Relaxed surfaces of Ba3AlO4H (Pnma)

Miller indices refer to the conventional cell with roughly a = 10.4 Å, b = 8.2 Å, c = 7.2 Å. A slab's termination, or an adsorbate's site, needn't be the most stable one. Unless it was free, the lattice is the bulk crystal's, which may come from another functional.

A (011) slab (8 Al, 24 Ba, 8 H and 32 O atoms), relaxed in r2SCAN+rVV10:
72
Lattice="10.4337 0 0 0 10.885 0 0 0 25.6389" pbc="T T F"
H 2.19 0.522 7.941
H 3.027 5.965 7.941
Ba 3.377 3.199 8.156
Ba 1.84 8.641 8.156
Ba 10.043 1.037 8.441
Ba 5.608 6.479 8.441
O 5.176 1.45 8.818
O 0.729 3.347 8.8
O 0.041 6.893 8.818
O 4.488 8.79 8.8
O 5.942 4.164 9.372
O 9.709 9.606 9.372
O 8.019 2.114 9.475
Ba 8.885 4.771 9.523
O 7.631 7.557 9.475
Ba 6.766 10.214 9.523
Al 6.292 2.47 9.717
Al 9.359 7.912 9.717
Al 1.068 2.967 10.471
Al 4.148 8.41 10.471
Ba 3.459 0.594 10.551
Ba 1.757 6.036 10.551
O 2.797 3.248 10.729
O 2.419 8.691 10.729
O 0.688 1.303 10.868
O 4.529 6.746 10.868
O 6.02 1.978 11.42
O 9.631 7.42 11.42
O 0.117 4.037 11.499
O 5.1 9.479 11.499
Ba 4.862 4.339 12.041
Ba 0.355 9.781 12.041
Ba 8.653 2.087 12.105
Ba 6.998 7.529 12.105
H 7.644 4.738 12.303
H 8.007 10.18 12.303
H 2.79 0.037 13.336
H 2.427 5.48 13.336
Ba 1.781 2.688 13.534
Ba 3.436 8.131 13.534
Ba 5.572 0.436 13.598
Ba 10.079 5.879 13.598
O 10.317 0.738 14.14
O 5.334 6.181 14.14
O 4.414 2.797 14.219
O 0.803 8.24 14.219
O 9.746 3.472 14.771
O 5.905 8.914 14.771
O 7.636 1.527 14.91
O 8.014 6.969 14.91
Ba 6.974 4.181 15.087
Ba 8.676 9.624 15.087
Al 9.365 1.808 15.168
Al 6.285 7.25 15.168
Al 4.142 2.305 15.922
Al 1.075 7.748 15.922
Ba 1.549 0.004 16.115
Ba 3.668 5.446 16.115
O 2.414 2.661 16.164
O 2.802 8.103 16.164
O 4.492 0.611 16.267
O 0.725 6.054 16.267
O 9.705 1.428 16.838
O 5.258 3.325 16.821
O 5.946 6.87 16.838
O 10.393 8.768 16.821
Ba 0.391 3.738 17.198
Ba 4.826 9.181 17.198
Ba 7.057 1.576 17.483
Ba 8.594 7.019 17.483
H 8.244 4.253 17.698
H 7.406 9.695 17.698

A (010) slab (8 Al, 24 Ba, 8 H and 32 O atoms), relaxed in r2SCAN+rVV10:
72
Lattice="7.2095 0 0 0 10.4337 0 0 0 31.6951" pbc="T T F"
Ba 6.268 3.516 8.029
Ba 4.546 8.733 8.029
O 5.898 0.607 8.275
O 4.916 5.824 8.275
Al 4.917 1.04 9.67
O 4.592 2.793 9.734
O 0.113 5.203 9.708
Al 5.897 6.257 9.67
O 6.222 8.01 9.734
O 3.491 10.42 9.708
H 1.065 2.424 9.82
Ba 2.883 4.864 9.799
H 2.54 7.641 9.82
Ba 0.722 10.081 9.799
O 5.74 0.726 11.226
O 5.074 5.943 11.226
Ba 6.47 3.455 11.604
Ba 4.344 8.672 11.604
Ba 2.9 1.709 11.963
Ba 0.705 6.926 11.963
O 2.245 4.48 12.312
O 1.36 9.696 12.312
Ba 6.481 0.382 13.806
O 0.956 2.413 13.793
H 4.757 2.804 13.832
Al 1.389 4.134 13.809
O 7.107 5.096 13.814
Ba 4.334 5.599 13.806
O 2.649 7.63 13.793
H 6.057 8.02 13.832
Al 2.216 9.351 13.809
O 3.708 10.313 13.814
O 2.219 4.455 15.319
O 1.386 9.672 15.319
Ba 2.874 1.723 15.639
Ba 0.731 6.94 15.639
Ba 6.478 3.494 16.056
Ba 4.336 8.711 16.056
O 5.824 0.762 16.376
O 4.99 5.979 16.376
O 3.502 0.121 17.881
Al 4.994 1.082 17.886
H 1.153 2.413 17.863
O 4.561 2.804 17.902
Ba 2.876 4.835 17.89
O 0.103 5.338 17.881
Al 5.82 6.299 17.886
H 2.452 7.63 17.863
O 6.253 8.021 17.902
Ba 0.729 10.052 17.89
O 5.85 0.737 19.383
O 4.964 5.954 19.383
Ba 6.505 3.508 19.733
Ba 4.31 8.725 19.733
Ba 2.865 1.762 20.091
Ba 0.739 6.979 20.091
O 2.135 4.491 20.469
O 1.469 9.708 20.469
Ba 6.487 0.353 21.896
H 4.67 2.793 21.875
Ba 4.327 5.57 21.896
H 6.144 8.01 21.875
O 3.718 0.014 21.987
O 0.987 2.424 21.961
Al 1.312 4.177 22.026
O 7.096 5.231 21.987
O 2.618 7.641 21.961
Al 2.292 9.394 22.026
O 2.293 4.609 23.42
O 1.312 9.826 23.42
Ba 2.664 1.701 23.666
Ba 0.941 6.917 23.666

A (021) slab (12 Al, 36 Ba, 12 H and 48 O atoms), relaxed in r2SCAN+rVV10 with the first 52 atoms held:
108
Lattice="10.4337 0 0 0 16.5654 0 0 0 28.913" pbc="T T F"
O 0.756 2.964 12.061
Ba 8.709 12.891 12.14
H 2.41 16.56 12.111
O 2.412 8.475 12.223
Ba 10.059 0.381 12.33
O 5.973 3.663 12.456
Ba 8.709 4.404 12.501
O 5.34 0.894 12.62
O 5.094 9.396 12.744
Ba 1.725 5.886 12.862
O 4.461 6.627 12.907
Ba 0.375 9.909 13.034
O 8.021 1.815 13.141
Ba 1.725 13.964 13.224
O 9.678 7.326 13.302
H 8.024 10.295 13.253
Al 6.301 2.192 13.354
Al 1.084 2.953 13.784
O 4.461 14.385 13.836
Ba 6.942 7.746 13.915
H 2.807 11.415 13.886
O 2.805 3.33 13.998
Ba 5.592 11.802 14.105
O 9.678 15.083 14.231
Ba 6.942 15.824 14.276
O 10.311 12.314 14.394
O 0.123 4.251 14.519
Ba 3.492 0.741 14.637
O 0.756 1.482 14.682
Ba 4.842 4.764 14.808
O 7.629 13.235 14.915
H 7.626 5.15 15.027
Ba 3.492 8.819 14.998
O 5.973 2.181 15.077
Al 9.35 13.612 15.129
O 0.756 9.24 15.611
Al 4.133 14.373 15.559
Ba 8.709 2.601 15.689
H 2.41 6.27 15.661
O 2.412 14.75 15.772
Ba 10.059 6.657 15.879
O 5.973 9.938 16.006
Ba 8.709 10.679 16.051
O 5.34 7.169 16.169
O 5.094 15.671 16.293
Ba 1.725 12.161 16.412
O 4.461 12.903 16.457
Ba 0.375 16.184 16.583
O 8.021 8.09 16.69
H 8.024 0.005 16.802
Ba 1.725 3.674 16.773
O 9.678 13.601 16.852
Ba 3.667 12.99 8.093
O 0.594 13.219 8.515
H 2.196 10.093 8.704
Ba 10.115 10.833 9.023
O 5.901 14.08 9.015
Ba 8.715 14.55 8.971
O 5.176 11.332 9.197
O 8.016 12.186 9.62
Ba 1.878 7.543 9.735
Al 6.283 12.551 9.81
Al 1.091 13.439 10.185
H 3.063 4.985 10.312
O 4.51 7.931 10.345
O 2.845 13.615 10.382
Ba 6.79 9.514 10.636
O 9.573 8.966 10.732
Ba 5.607 5.612 10.764
O 0.071 6.237 10.888
O 0.025 14.63 10.929
Ba 3.427 11.057 11.099
O 0.749 11.921 11.108
Ba 4.902 15.09 11.349
O 7.623 6.937 11.44
Al 9.354 7.391 11.526
H 7.694 15.322 11.454
Ba 3.367 2.541 11.559
O 6.011 12.542 11.566
Al 4.129 8.106 12.036
Al 6.305 8.459 16.877
O 4.423 4.024 17.347
Al 1.08 9.174 17.387
Ba 7.066 14.025 17.354
H 2.74 1.243 17.459
O 2.811 9.628 17.473
Ba 5.532 1.475 17.564
O 9.685 4.645 17.805
Ba 7.007 5.509 17.814
O 10.408 1.936 17.984
O 10.363 10.328 18.025
Ba 4.826 10.954 18.149
O 0.861 7.599 18.181
Ba 3.644 7.051 18.277
O 7.588 2.95 18.531
O 5.924 8.635 18.568
H 7.37 11.58 18.601
Al 9.343 3.127 18.728
Al 4.151 4.014 19.103
Ba 8.556 9.023 19.178
O 2.418 4.379 19.293
O 5.257 5.234 19.716
Ba 1.718 2.015 19.942
O 4.533 2.486 19.898
Ba 0.318 5.732 19.89
H 8.238 6.472 20.209
O 9.84 3.347 20.398
Ba 6.767 3.575 20.82

A (201) slab (12 Al, 36 Ba, 12 H and 48 O atoms), relaxed in r2SCAN+rVV10:
108
Lattice="8.1552 0 0 0 17.798 0 0 0 31.0244" pbc="T T F"
H 2.039 3.624 8.131
O 6.116 15.198 9.382
H 6.116 0.546 9.476
O 2.039 0.45 9.601
Ba 4.121 2.531 9.55
Ba 8.112 2.531 9.55
Ba 2.039 5.531 10.014
Ba 0.002 16.437 10.096
Ba 4.076 16.437 10.096
O 4.526 5.014 10.629
O 7.707 5.014 10.629
O 2.039 7.805 10.919
Al 6.116 14.271 10.864
O 2.039 2.856 11.154
Ba 2.039 12.476 11.185
O 4.64 13.378 11.218
O 7.593 13.378 11.218
Al 2.039 1.06 11.254
Al 6.116 4.634 11.292
O 6.116 2.853 11.393
Ba 6.116 11.078 11.398
O 0.552 10.27 11.675
O 3.526 10.27 11.675
Al 2.039 9.331 11.779
H 2.039 15.416 11.847
O 0.504 0.645 11.989
O 3.573 0.645 11.989
O 6.116 15.664 12.053
Ba 4.214 7.273 12.463
Ba 8.019 7.273 12.463
Ba 6.116 0.366 12.767
O 6.116 5.3 12.95
H 2.039 5.433 12.931
Ba 0.189 3.329 13.157
Ba 3.888 3.329 13.157
O 6.116 9.027 13.344
O 2.039 8.716 13.49
O 2.039 12.539 13.736
Ba 4.293 14.455 13.661
Ba 7.939 14.455 13.661
H 6.116 12.231 13.888
Ba 2.039 17.417 14.181
Ba 0.227 10.501 14.354
Ba 3.85 10.501 14.354
H 6.116 2.387 14.635
O 2.039 2.163 14.861
O 4.62 17.117 14.873
O 7.613 17.117 14.873
Al 6.116 8.427 15.028
O 4.616 7.55 15.284
O 7.617 7.55 15.284
O 2.039 14.933 15.326
Ba 2.039 6.779 15.438
Al 2.039 13.163 15.399
Ba 6.116 5.179 15.586
Al 6.116 16.592 15.625
O 0.538 4.407 15.741
O 3.539 4.407 15.741
O 6.116 14.822 15.699
Al 2.039 3.531 15.997
O 6.116 9.794 16.163
O 0.542 12.639 16.152
O 3.535 12.639 16.152
H 2.039 9.57 16.389
Ba 4.305 1.456 16.67
Ba 7.928 1.456 16.67
Ba 6.116 12.338 16.844
H 2.039 17.524 17.136
O 6.116 17.216 17.288
Ba 0.216 15.3 17.363
Ba 3.862 15.3 17.363
O 6.116 3.241 17.534
O 2.039 2.93 17.68
Ba 4.267 8.628 17.867
Ba 7.966 8.628 17.867
H 6.116 6.525 18.094
O 2.039 6.658 18.075
Ba 2.039 11.591 18.257
Ba 0.137 4.684 18.562
Ba 3.941 4.684 18.562
O 4.582 11.313 19.035
O 7.651 11.313 19.035
O 2.039 14.092 18.971
Al 6.116 2.626 19.245
H 6.116 14.34 19.177
O 4.629 1.687 19.349
O 7.604 1.687 19.349
Ba 2.039 0.879 19.626
O 2.039 9.105 19.631
Al 2.039 7.323 19.732
Al 6.116 10.897 19.77
O 0.563 16.378 19.806
O 3.515 16.378 19.806
Ba 6.116 17.279 19.839
O 6.116 9.101 19.87
O 6.116 4.153 20.105
Al 2.039 15.485 20.16
O 0.448 6.944 20.396
O 3.629 6.944 20.396
Ba 4.079 13.319 20.928
Ba 8.153 13.319 20.928
Ba 6.116 6.427 21.01
O 6.116 11.507 21.423
Ba 0.044 9.427 21.474
Ba 4.034 9.427 21.474
H 2.039 11.411 21.549
O 2.039 14.557 21.642
H 6.116 8.334 22.893

A (100) slab (4 Al, 12 Ba, 4 H and 16 O atoms), relaxed in r2SCAN+rVV10:
36
Lattice="7.2095 0 0 0 8.1552 0 0 0 25.9883" pbc="T T F"
O 3.735 6.116 8.169
Ba 0.881 2.039 8.316
O 1.409 4.494 8.804
O 1.409 7.738 8.804
Al 2.127 6.116 8.881
Ba 4.383 4.151 9.513
Ba 4.383 8.082 9.513
O 6.238 2.039 9.975
H 2.582 2.039 10.327
H 5.97 6.116 10.489
O 2.659 6.116 10.69
Ba 0.732 4.357 11.341
Ba 0.732 7.876 11.341
Al 5.836 2.039 11.727
O 5.006 0.536 12.125
O 5.006 3.542 12.125
O 0.146 2.039 12.656
Ba 4.285 6.116 12.737
Ba 2.924 2.039 13.252
O 7.063 6.116 13.332
O 2.203 4.614 13.864
O 2.203 7.619 13.864
Al 1.373 6.116 14.261
Ba 6.478 0.279 14.647
Ba 6.478 3.799 14.647
O 4.551 2.039 15.299
H 1.24 2.039 15.5
H 4.627 6.116 15.661
O 0.971 6.116 16.013
Ba 2.827 0.074 16.475
Ba 2.827 4.004 16.475
Al 5.082 2.039 17.108
O 5.8 0.417 17.184
O 5.8 3.661 17.184
Ba 6.328 6.116 17.672
O 3.474 2.039 17.819

A (010) slab (12 Al, 36 Ba, 12 H and 48 O atoms), relaxed in r2SCAN+rVV10 with the first 44 atoms held:
108
Lattice="7.2095 0 0 0 10.4337 0 0 0 39.8503" pbc="T T F"
O 2.203 4.461 15.314
O 1.401 9.678 15.314
Ba 2.871 1.725 15.64
Ba 0.734 6.942 15.64
Ba 6.476 3.492 16.055
Ba 4.339 8.709 16.055
O 5.808 0.756 16.381
O 5.006 5.973 16.381
O 3.479 0.123 17.886
Al 4.97 1.084 17.886
H 1.159 2.41 17.886
O 4.537 2.805 17.886
Ba 2.89 4.842 17.886
O 0.126 5.34 17.886
Al 5.844 6.301 17.886
H 2.446 7.626 17.886
O 6.277 8.021 17.886
Ba 0.715 10.059 17.886
O 5.808 0.756 19.392
O 5.006 5.973 19.392
Ba 6.476 3.492 19.718
Ba 4.339 8.709 19.718
Ba 2.871 1.725 20.133
Ba 0.734 6.942 20.133
O 2.203 4.461 20.459
O 1.401 9.678 20.459
Ba 6.494 0.375 21.964
O 0.932 2.412 21.964
H 4.764 2.807 21.964
Al 1.365 4.133 21.964
O 7.084 5.094 21.964
Ba 4.32 5.592 21.964
O 2.673 7.629 21.964
H 6.05 8.024 21.964
Al 2.24 9.35 21.964
O 3.731 10.311 21.964
O 2.203 4.461 23.469
O 1.401 9.678 23.469
Ba 2.871 1.725 23.795
Ba 0.734 6.942 23.795
Ba 6.476 3.492 24.21
Ba 4.339 8.709 24.21
O 5.808 0.756 24.536
O 5.006 5.973 24.536
Ba 6.266 3.516 8.024
Ba 4.548 8.733 8.024
O 5.899 0.607 8.271
O 4.915 5.824 8.271
Al 4.918 1.038 9.666
O 4.591 2.792 9.73
O 0.113 5.202 9.705
Al 5.896 6.255 9.666
O 6.224 8.008 9.73
O 3.492 10.419 9.705
H 1.064 2.424 9.818
Ba 2.881 4.862 9.794
H 2.541 7.641 9.818
Ba 0.723 10.079 9.794
O 5.741 0.724 11.222
O 5.073 5.941 11.222
Ba 6.468 3.453 11.598
Ba 4.346 8.67 11.598
Ba 2.9 1.708 11.96
Ba 0.705 6.924 11.96
O 2.241 4.481 12.308
O 1.364 9.698 12.308
Ba 6.482 0.38 13.802
O 0.951 2.413 13.79
H 4.758 2.804 13.833
Al 1.381 4.135 13.803
O 7.098 5.094 13.807
Ba 4.332 5.597 13.802
O 2.653 7.63 13.79
H 6.057 8.021 13.833
Al 2.223 9.352 13.803
O 3.716 10.311 13.807
O 3.493 0.123 26.044
Al 4.986 1.082 26.047
H 1.153 2.413 26.018
Ba 2.877 4.837 26.048
O 0.112 5.339 26.044
Al 5.828 6.298 26.047
H 2.452 7.63 26.018
Ba 0.728 10.053 26.048
O 4.556 2.804 26.06
O 6.258 8.021 26.06
O 5.846 0.736 27.542
O 4.968 5.953 27.542
Ba 6.505 3.509 27.89
Ba 4.31 8.726 27.89
Ba 2.863 1.764 28.252
Ba 0.741 6.981 28.252
O 2.137 4.493 28.628
O 1.468 9.71 28.628
H 4.669 2.793 30.033
H 6.145 8.01 30.033
O 3.717 0.015 30.146
Ba 6.486 0.355 30.056
O 0.986 2.425 30.12
O 7.097 5.232 30.146
Ba 4.328 5.572 30.056
O 2.619 7.642 30.12
Al 1.313 4.179 30.184
Al 2.292 9.396 30.184
O 2.294 4.61 31.579
O 1.311 9.827 31.579
Ba 2.661 1.701 31.826
Ba 0.944 6.918 31.826

A (011) slab (12 Al, 36 Ba, 12 H and 48 O atoms), relaxed in r2SCAN+rVV10 with the first 48 atoms held:
108
Lattice="10.4337 0 0 0 10.885 0 0 0 31.0403" pbc="T T F"
Ba 4.842 4.389 12.005
Ba 0.375 9.831 12.005
Ba 8.709 2.057 12.132
Ba 6.942 7.5 12.132
H 7.626 4.683 12.337
H 8.024 10.125 12.337
H 2.807 0.092 13.301
H 2.41 5.535 13.301
Ba 1.725 2.718 13.507
Ba 3.492 8.161 13.507
Ba 5.592 0.386 13.634
Ba 10.059 5.829 13.634
O 10.311 0.777 14.075
O 5.34 6.219 14.075
O 4.461 2.916 14.223
O 0.756 8.358 14.223
O 9.678 3.447 14.824
O 5.973 8.89 14.824
O 7.629 1.477 14.868
O 8.021 6.92 14.868
Ba 6.942 4.134 15.108
Ba 8.709 9.576 15.108
Al 9.35 1.764 15.193
Al 6.301 7.207 15.193
Al 4.133 2.343 15.848
Al 1.084 7.786 15.848
Ba 3.492 5.417 15.932
Ba 1.725 10.859 15.932
O 4.461 0.66 16.217
O 2.412 2.63 16.172
O 0.756 6.103 16.217
O 2.805 8.073 16.172
O 9.678 1.192 16.818
O 5.973 6.634 16.818
O 5.094 3.331 16.965
O 0.123 8.774 16.965
Ba 0.375 3.721 17.406
Ba 4.842 9.164 17.406
Ba 6.942 1.39 17.534
Ba 8.709 6.832 17.534
H 8.024 4.015 17.739
H 7.626 9.458 17.739
H 2.807 4.867 18.703
H 2.41 10.31 18.703
Ba 3.492 2.051 18.908
Ba 1.725 7.493 18.908
Ba 5.592 5.162 19.036
Ba 10.059 10.604 19.036
H 2.187 0.559 7.912
H 3.029 6.001 7.912
Ba 3.371 3.231 8.135
Ba 1.846 8.674 8.135
Ba 10.039 1.066 8.438
Ba 5.612 6.509 8.438
O 5.182 1.522 8.788
O 0.713 3.388 8.8
O 0.035 6.964 8.788
O 4.503 8.831 8.8
O 6.002 4.209 9.418
O 9.649 9.652 9.418
O 8.032 2.129 9.491
O 7.618 7.572 9.491
Ba 8.859 4.797 9.575
Ba 6.792 10.239 9.575
Al 6.306 2.495 9.729
Al 9.345 7.938 9.729
Ba 3.506 0.639 10.541
Al 1.08 2.995 10.457
Ba 1.711 6.081 10.541
Al 4.137 8.437 10.457
O 2.806 3.284 10.704
O 2.411 8.726 10.704
O 0.724 1.327 10.853
O 4.493 6.77 10.853
O 5.999 1.942 11.409
O 9.652 7.385 11.409
O 0.14 4.031 11.532
O 5.077 9.473 11.532
O 5.357 0.077 19.508
O 10.294 5.519 19.508
O 0.782 2.165 19.631
O 4.435 7.608 19.631
O 5.94 2.781 20.187
O 9.71 8.223 20.187
O 8.023 0.824 20.337
O 7.627 6.266 20.337
Ba 8.723 3.469 20.499
Ba 6.928 8.911 20.499
Al 6.297 1.113 20.584
Al 9.353 6.555 20.584
Al 1.089 1.613 21.311
Al 4.128 7.055 21.311
O 2.815 1.978 21.549
Ba 1.575 4.753 21.465
O 2.402 7.421 21.549
Ba 3.642 10.196 21.465
O 4.432 5.341 21.622
O 0.785 10.783 21.622
O 5.93 0.719 22.241
O 9.72 6.162 22.241
O 10.398 2.586 22.253
O 5.252 8.028 22.253
Ba 4.822 3.041 22.602
Ba 0.395 8.484 22.602
Ba 8.588 0.876 22.906
Ba 7.063 6.319 22.906
H 7.404 3.549 23.129
H 8.246 8.991 23.129
